Relaxed structures from a DFT study of In on Mo's site at the top of the slip by 1/2[11-1] on (112) in Mo (Im-3m)

They can include metastable forms and reference structures, such as a clean host or a free molecule. Learned potentials proposed many of the starting structures, and made any amorphous part.

A guest at one site (InMo101), relaxed in r2SCAN with the slip held:
102
Lattice="0 -8.9119 0 8.1861 4.4559 0 0.6458 -2.228 22.0509" pbc="T T T"
Mo 0.91 -6.686 0.543
Mo 3.638 -6.684 0.542
Mo 0.91 -2.228 0.542
Mo 3.637 -2.228 0.542
Mo 6.367 -2.228 0.542
Mo 6.368 2.23 0.541
Mo 1.817 -4.456 1.826
Mo 4.55 -4.457 1.83
Mo 7.274 -4.456 1.826
Mo 1.82 0 1.83
Mo 4.549 0.001 1.824
Mo 7.277 0.001 1.827
Mo 2.73 -6.687 3.114
Mo 2.731 -2.226 3.114
Mo 5.457 -2.227 3.114
Mo 8.185 -2.23 3.112
Mo 5.457 2.227 3.116
Mo 8.184 2.23 3.112
Mo 0.908 -8.912 4.395
Mo 0.908 -4.456 4.397
Mo 3.635 -4.455 4.39
Mo 6.372 -4.456 4.412
Mo 3.641 0 4.396
Mo 6.365 -0.001 4.397
Mo 1.818 -6.679 5.681
Mo 4.549 -6.681 5.691
Mo 1.818 -2.232 5.681
Mo 4.551 -2.232 5.692
Mo 7.275 -2.24 5.677
Mo 7.276 2.24 5.678
Mo 2.727 -4.456 6.942
Mo 5.412 -4.456 6.95
Mo 2.752 -0.001 6.928
Mo 8.178 0 6.935
Mo 8.193 -4.455 6.984
Mo 5.483 0 6.96
Mo 0.899 -6.637 8.241
Mo 0.9 -2.275 8.239
Mo 6.375 -2.246 8.245
Mo 6.372 2.246 8.243
Mo 3.642 -6.709 8.267
Mo 3.642 -2.203 8.264
Mo 1.806 -4.453 9.492
Mo 4.479 -4.455 9.529
Mo 7.098 -4.462 9.526
Mo 4.752 0.005 9.517
In 1.837 -8.914 9.566
Mo 7.314 0 9.552
Mo 7.022 -2.216 11.044
Mo 7.02 2.215 11.048
Mo 1.534 -6.607 11.053
Mo 4.305 -6.647 11.058
Mo 1.522 -2.307 11.055
Mo 4.301 -2.262 11.057
Mo 2.468 -8.91 12.341
Mo 2.473 -4.456 12.336
Mo 5.202 -4.455 12.319
Mo 7.92 -4.456 12.336
Mo 5.177 -0.001 12.298
Mo 7.922 -0.001 12.344
Mo 0.645 -6.677 13.611
Mo 3.379 -6.681 13.618
Mo 6.1 -6.689 13.619
Mo 0.644 -2.234 13.614
Mo 3.378 -2.231 13.616
Mo 6.1 -2.224 13.617
Mo 1.559 -8.911 14.882
Mo 1.556 -4.457 14.887
Mo 4.287 -4.456 14.885
Mo 7.014 -4.454 14.876
Mo 4.282 -0.001 14.876
Mo 7.006 0 14.879
Mo 2.464 -6.685 16.17
Mo 5.195 -6.683 16.171
Mo 2.463 -2.227 16.17
Mo 5.193 -2.228 16.17
Mo 7.923 -2.23 16.17
Mo 7.923 2.229 16.17
Mo 0.645 -8.912 17.454
Mo 3.375 -8.911 17.454
Mo 0.644 -4.455 17.454
Mo 3.375 -4.456 17.456
Mo 6.105 -4.456 17.458
Mo 6.103 -0.001 17.455
Mo 1.555 -6.684 18.742
Mo 4.284 -6.684 18.74
Mo 7.013 -6.684 18.744
Mo 1.555 -2.227 18.741
Mo 4.284 -2.229 18.74
Mo 7.012 -2.228 18.742
Mo 2.464 -8.91 20.025
Mo 2.465 -4.456 20.027
Mo 5.194 -4.457 20.025
Mo 7.923 -4.456 20.025
Mo 5.194 0.001 20.024
Mo 7.921 -0.001 20.026
Mo 0.646 -6.684 21.308
Mo 3.375 -6.684 21.309
Mo 6.101 -6.683 21.308
Mo 0.647 -2.228 21.311
Mo 3.375 -2.228 21.308
Mo 6.103 -2.229 21.31

A guest at one site (InMo101), relaxed in r2SCAN with the slip held:
102
Lattice="0 -8.9119 0 8.1861 4.4559 0 0.6458 -2.228 22.0509" pbc="T T T"
Mo 0.911 -6.685 0.543
Mo 3.64 -6.684 0.536
Mo 0.907 -2.228 0.539
Mo 3.641 -2.228 0.542
Mo 6.363 -2.228 0.538
Mo 6.367 2.229 0.541
Mo 1.821 -4.458 1.826
Mo 4.544 -4.458 1.824
Mo 7.277 -4.454 1.824
Mo 1.822 0.001 1.827
Mo 4.545 0.002 1.825
Mo 7.278 -0.001 1.824
Mo 2.725 -6.684 3.114
Mo 2.728 -2.229 3.108
Mo 5.468 -2.228 3.122
Mo 8.179 -2.228 3.103
Mo 5.457 2.228 3.114
Mo 8.188 2.228 3.113
Mo 0.91 -8.92 4.393
Mo 0.91 -4.447 4.393
Mo 3.643 -4.449 4.392
Mo 6.362 -4.448 4.391
Mo 3.644 -0.008 4.393
Mo 6.361 -0.007 4.39
Mo 1.832 -6.684 5.632
Mo 4.555 -6.684 5.684
Mo 1.827 -2.228 5.679
Mo 4.523 -2.227 5.681
Mo 7.29 -2.229 5.711
Mo 7.261 2.228 5.674
Mo 5.461 -4.455 6.944
Mo 8.176 -4.504 6.935
Mo 5.463 0 6.944
Mo 8.175 0.047 6.933
Mo 2.735 -4.477 6.971
Mo 2.734 0.022 6.969
Mo 3.648 -2.228 8.229
Mo 6.263 -2.228 8.24
In 0.891 -6.684 8.331
Mo 3.725 -6.682 8.257
Mo 0.92 -2.228 8.253
Mo 6.382 2.227 8.256
Mo 7.243 -4.447 9.514
Mo 7.24 -0.014 9.517
Mo 4.538 -4.459 9.553
Mo 1.857 -4.348 9.574
Mo 1.872 -0.1 9.579
Mo 4.537 0.001 9.551
Mo 1.624 -6.678 11.049
Mo 4.239 -2.227 11.022
Mo 7.025 2.23 11.03
Mo 4.31 -6.687 11.072
Mo 1.523 -2.229 11.097
Mo 6.982 -2.232 11.051
Mo 2.463 -8.9 12.33
Mo 2.466 -4.468 12.33
Mo 5.193 -4.463 12.331
Mo 7.922 -4.444 12.325
Mo 5.199 0.006 12.332
Mo 7.919 -0.01 12.325
Mo 0.651 -6.684 13.604
Mo 3.38 -6.686 13.617
Mo 6.112 -6.683 13.616
Mo 0.641 -2.228 13.628
Mo 3.37 -2.228 13.613
Mo 6.093 -2.228 13.596
Mo 1.554 -8.908 14.886
Mo 1.553 -4.458 14.885
Mo 4.286 -4.455 14.885
Mo 7.013 -4.452 14.882
Mo 4.285 0 14.884
Mo 7.012 -0.006 14.884
Mo 2.464 -6.683 16.166
Mo 5.197 -6.685 16.169
Mo 2.466 -2.227 16.167
Mo 5.193 -2.23 16.166
Mo 7.92 -2.227 16.161
Mo 7.921 2.228 16.169
Mo 0.644 -8.911 17.454
Mo 3.376 -8.913 17.456
Mo 0.646 -4.456 17.455
Mo 3.374 -4.456 17.454
Mo 6.103 -4.455 17.455
Mo 6.103 -0.001 17.454
Mo 1.556 -6.684 18.738
Mo 4.284 -6.684 18.739
Mo 7.012 -6.684 18.741
Mo 1.555 -2.228 18.737
Mo 4.285 -2.228 18.739
Mo 7.012 -2.227 18.74
Mo 2.465 -8.912 20.022
Mo 2.465 -4.456 20.024
Mo 5.192 -4.457 20.023
Mo 7.925 -4.456 20.024
Mo 5.192 0 20.026
Mo 7.923 0 20.023
Mo 0.645 -6.685 21.309
Mo 3.373 -6.684 21.305
Mo 6.106 -6.683 21.305
Mo 0.646 -2.227 21.308
Mo 3.372 -2.229 21.304
Mo 6.105 -2.228 21.304

A guest at one site (InMo101), relaxed in r2SCAN with the slip held:
102
Lattice="0 -8.9119 0 8.1861 4.4559 0 0.6458 -2.228 22.0509" pbc="T T T"
Mo 0.91 -6.686 0.538
Mo 3.641 -6.685 0.541
Mo 0.909 -2.226 0.537
Mo 3.64 -2.228 0.54
Mo 6.364 -2.226 0.537
Mo 6.365 2.227 0.537
Mo 1.817 -4.455 1.828
Mo 4.549 -4.457 1.823
Mo 7.285 -4.456 1.834
Mo 1.813 0.001 1.813
Mo 4.546 -0.001 1.823
Mo 7.276 0 1.83
Mo 2.729 -6.675 3.103
Mo 2.73 -2.237 3.103
Mo 5.465 -2.236 3.108
Mo 8.178 -2.235 3.102
Mo 5.465 2.236 3.107
Mo 8.178 2.237 3.102
Mo 3.655 0 4.326
Mo 0.912 -8.913 4.418
Mo 0.899 -4.456 4.393
Mo 3.648 -4.456 4.394
Mo 6.338 -4.456 4.402
Mo 6.377 0 4.397
Mo 1.806 -6.618 5.65
Mo 4.555 -6.702 5.704
Mo 1.808 -2.292 5.65
Mo 4.552 -2.21 5.702
Mo 7.284 -2.226 5.682
Mo 7.283 2.225 5.681
Mo 8.104 -4.456 6.946
Mo 2.733 -4.455 6.968
Mo 5.454 -4.456 6.963
In 2.728 -0.001 6.972
Mo 5.537 -0.001 6.975
Mo 8.19 0 6.973
Mo 0.908 -6.701 8.24
Mo 0.898 -2.21 8.241
Mo 3.646 -6.621 8.297
Mo 3.652 -2.291 8.302
Mo 6.361 -2.227 8.267
Mo 6.364 2.226 8.27
Mo 1.815 -4.454 9.547
Mo 4.588 -4.459 9.549
Mo 7.272 -4.449 9.544
Mo 4.51 0 9.515
Mo 7.333 -0.002 9.549
Mo 1.769 -8.916 9.602
Mo 1.552 -6.675 11.049
Mo 7.006 -2.234 11.05
Mo 7 2.24 11.047
Mo 4.295 -6.705 11.052
Mo 1.567 -2.24 11.051
Mo 4.285 -2.211 11.053
Mo 2.457 -8.912 12.34
Mo 2.469 -4.457 12.326
Mo 5.188 -4.456 12.33
Mo 7.928 -4.457 12.321
Mo 5.197 0.002 12.316
Mo 7.922 -0.001 12.323
Mo 0.643 -6.683 13.612
Mo 3.376 -6.685 13.61
Mo 6.105 -6.685 13.614
Mo 0.643 -2.23 13.61
Mo 3.377 -2.225 13.611
Mo 6.103 -2.228 13.613
Mo 1.554 -8.912 14.882
Mo 1.557 -4.455 14.88
Mo 4.287 -4.456 14.884
Mo 7.01 -4.456 14.88
Mo 4.284 0 14.885
Mo 7.012 0 14.879
Mo 2.464 -6.683 16.166
Mo 5.193 -6.684 16.165
Mo 2.463 -2.229 16.166
Mo 5.194 -2.227 16.167
Mo 7.924 -2.228 16.167
Mo 7.925 2.228 16.168
Mo 0.645 -8.911 17.454
Mo 3.374 -8.91 17.453
Mo 0.644 -4.457 17.452
Mo 3.374 -4.457 17.451
Mo 6.104 -4.457 17.452
Mo 6.105 -0.001 17.452
Mo 1.555 -6.684 18.738
Mo 4.285 -6.684 18.738
Mo 7.012 -6.685 18.737
Mo 1.557 -2.227 18.739
Mo 4.284 -2.229 18.735
Mo 7.01 -2.228 18.74
Mo 2.465 -8.913 20.023
Mo 2.464 -4.455 20.021
Mo 5.192 -4.457 20.02
Mo 7.924 -4.457 20.02
Mo 5.191 0.001 20.021
Mo 7.924 0.001 20.02
Mo 0.646 -6.683 21.305
Mo 3.374 -6.683 21.305
Mo 6.105 -6.683 21.307
Mo 0.642 -2.228 21.305
Mo 3.375 -2.229 21.309
Mo 6.106 -2.229 21.301

A guest at one site (InMo101), relaxed in r2SCAN with the slip held:
102
Lattice="0 -8.9119 0 8.1861 4.4559 0 0.6458 -2.228 22.0509" pbc="T T T"
In 0.91 -6.683 0.543
Mo 3.715 -6.684 0.549
Mo 0.909 -2.228 0.544
Mo 3.64 -2.229 0.538
Mo 6.29 -2.228 0.54
Mo 6.365 2.228 0.553
Mo 4.54 -4.454 1.846
Mo 7.271 -4.438 1.826
Mo 4.538 -0.001 1.844
Mo 7.272 -0.018 1.827
Mo 1.833 -4.391 1.868
Mo 1.833 -0.067 1.869
Mo 2.718 -6.683 3.111
Mo 2.74 -2.227 3.132
Mo 5.447 -2.228 3.131
Mo 5.487 2.228 3.123
Mo 8.178 2.228 3.133
Mo 8.174 -2.229 3.193
Mo 0.909 -8.922 4.424
Mo 3.645 -4.464 4.421
Mo 6.36 -4.463 4.419
Mo 0.91 -4.445 4.424
Mo 3.646 0.008 4.422
Mo 6.36 0.007 4.418
Mo 1.825 -6.684 5.712
Mo 4.539 -6.684 5.692
Mo 1.822 -2.228 5.698
Mo 4.549 -2.228 5.697
Mo 7.275 -2.227 5.704
Mo 7.276 2.228 5.703
Mo 2.728 -4.458 6.973
Mo 5.459 -4.453 6.973
Mo 8.184 -4.455 6.971
Mo 2.729 0.001 6.975
Mo 5.459 -0.002 6.974
Mo 8.185 -0.001 6.969
Mo 0.908 -6.684 8.254
Mo 3.646 -6.683 8.259
Mo 0.909 -2.228 8.26
Mo 3.637 -2.228 8.261
Mo 6.366 -2.228 8.267
Mo 6.364 2.227 8.254
Mo 1.82 -8.908 9.534
Mo 1.818 -4.457 9.538
Mo 4.546 -4.457 9.537
Mo 7.276 -4.457 9.542
Mo 4.55 -0.002 9.543
Mo 7.278 0.001 9.54
Mo 1.553 -6.682 11.038
Mo 4.278 -6.681 11.04
Mo 1.56 -2.227 11.036
Mo 4.288 -2.231 11.038
Mo 7.009 -2.227 11.042
Mo 7.016 2.225 11.038
Mo 2.465 -8.914 12.309
Mo 2.463 -4.454 12.318
Mo 5.193 -4.456 12.315
Mo 7.925 -4.457 12.315
Mo 5.191 0 12.32
Mo 7.925 0.002 12.316
Mo 0.645 -6.685 13.603
Mo 3.373 -6.683 13.599
Mo 6.104 -6.683 13.598
Mo 0.645 -2.227 13.603
Mo 3.374 -2.229 13.6
Mo 6.105 -2.228 13.6
Mo 1.558 -8.912 14.873
Mo 1.554 -4.456 14.871
Mo 4.288 -4.456 14.873
Mo 7.009 -4.456 14.872
Mo 4.285 0 14.865
Mo 7.011 0 14.871
Mo 2.467 -6.684 16.158
Mo 5.19 -6.685 16.156
Mo 2.467 -2.228 16.158
Mo 5.19 -2.227 16.157
Mo 7.924 -2.23 16.156
Mo 7.923 2.231 16.154
Mo 0.639 -8.912 17.432
Mo 3.373 -8.913 17.441
Mo 0.644 -4.455 17.448
Mo 3.375 -4.456 17.443
Mo 6.104 0 17.449
Mo 6.111 -4.456 17.453
Mo 1.556 -6.674 18.722
Mo 4.292 -6.676 18.727
Mo 7.005 -6.674 18.724
Mo 1.554 -2.239 18.723
Mo 4.292 -2.235 18.728
Mo 7.005 -2.237 18.723
Mo 2.479 -8.912 19.944
Mo 2.475 -4.455 20.012
Mo 5.166 -4.456 20.022
Mo 7.93 -4.456 20.034
Mo 5.203 0 20.013
Mo 7.909 -0.001 20.014
Mo 3.38 -6.702 21.316
Mo 6.111 -6.687 21.297
Mo 0.633 -6.617 21.271
Mo 0.633 -2.293 21.272
Mo 3.378 -2.21 21.315
Mo 6.111 -2.227 21.299

A guest at one site (InMo101), relaxed in r2SCAN with the slip held:
102
Lattice="0 -8.9119 0 8.1861 4.4559 0 0.6458 -2.228 22.0509" pbc="T T T"
Mo 6.361 -2.208 0.539
Mo 6.362 2.209 0.539
Mo 0.923 -6.751 0.583
Mo 3.63 -6.686 0.557
Mo 0.923 -2.162 0.581
Mo 3.63 -2.226 0.559
Mo 1.811 -4.456 1.823
Mo 4.577 -4.456 1.835
Mo 7.267 -4.456 1.845
Mo 1.831 0.001 1.843
Mo 4.537 0 1.844
Mo 7.263 -0.001 1.908
Mo 2.737 -6.674 3.134
Mo 2.737 -2.238 3.135
Mo 5.45 -2.236 3.132
Mo 8.185 -2.238 3.136
Mo 5.45 2.236 3.131
Mo 8.186 2.239 3.135
Mo 0.912 -8.913 4.41
Mo 0.915 -4.456 4.426
Mo 3.63 -4.455 4.405
Mo 6.366 -4.457 4.416
Mo 3.639 -0.001 4.411
Mo 6.368 0.002 4.417
Mo 1.819 -6.681 5.701
Mo 4.55 -6.686 5.702
Mo 1.819 -2.23 5.702
Mo 4.55 -2.226 5.702
Mo 7.275 -2.228 5.7
Mo 7.274 2.228 5.699
Mo 2.733 -4.457 6.97
Mo 5.455 -4.456 6.967
Mo 8.187 -4.456 6.971
Mo 2.73 0.001 6.971
Mo 5.456 0 6.976
Mo 8.182 0 6.969
Mo 0.908 -6.683 8.255
Mo 3.638 -6.682 8.261
Mo 0.912 -2.23 8.256
Mo 3.637 -2.231 8.261
Mo 6.367 -2.23 8.263
Mo 6.368 2.232 8.261
Mo 1.821 -8.912 9.531
Mo 1.813 -4.456 9.534
Mo 4.545 -4.457 9.537
Mo 7.276 -4.459 9.534
Mo 4.552 0.001 9.532
Mo 7.279 0.003 9.539
Mo 1.553 -6.687 11.031
Mo 4.28 -6.685 11.038
Mo 1.555 -2.225 11.036
Mo 4.287 -2.227 11.033
Mo 7.019 -2.228 11.036
Mo 7.011 2.228 11.039
Mo 2.464 -8.915 12.309
Mo 2.465 -4.454 12.307
Mo 5.195 -4.453 12.309
Mo 7.92 -4.454 12.315
Mo 5.194 -0.002 12.309
Mo 7.924 -0.001 12.315
Mo 0.649 -6.684 13.602
Mo 3.376 -6.684 13.594
Mo 6.102 -6.684 13.599
Mo 0.644 -2.228 13.6
Mo 3.377 -2.228 13.604
Mo 6.099 -2.227 13.601
Mo 1.557 -8.912 14.871
Mo 1.557 -4.456 14.87
Mo 4.281 -4.458 14.868
Mo 7.013 -4.454 14.868
Mo 4.282 0.002 14.869
Mo 7.013 -0.003 14.869
Mo 7.917 -2.228 16.144
Mo 2.464 -6.685 16.154
Mo 5.193 -6.683 16.16
Mo 2.466 -2.227 16.154
Mo 5.202 -2.229 16.166
Mo 7.92 2.229 16.16
Mo 0.646 -8.923 17.435
Mo 3.382 -8.919 17.44
Mo 0.647 -4.446 17.434
Mo 3.382 -4.448 17.438
Mo 6.095 -4.446 17.436
Mo 6.095 -0.01 17.436
Mo 1.569 -6.683 18.663
Mo 4.294 -6.684 18.726
Mo 7.001 -6.685 18.728
Mo 1.565 -2.228 18.725
Mo 4.255 -2.228 18.736
Mo 7.021 -2.228 18.748
Mo 2.469 -8.893 20.031
Mo 2.471 -4.476 20.031
Mo 5.202 -4.458 20.011
Mo 7.909 -4.522 19.989
Mo 5.202 0.002 20.013
Mo 7.909 0.067 19.987
In 0.646 -6.684 21.311
Mo 3.451 -6.684 21.315
Mo 6.099 -6.683 21.318
Mo 0.646 -2.228 21.311
Mo 3.378 -2.229 21.303
Mo 6.027 -2.228 21.306
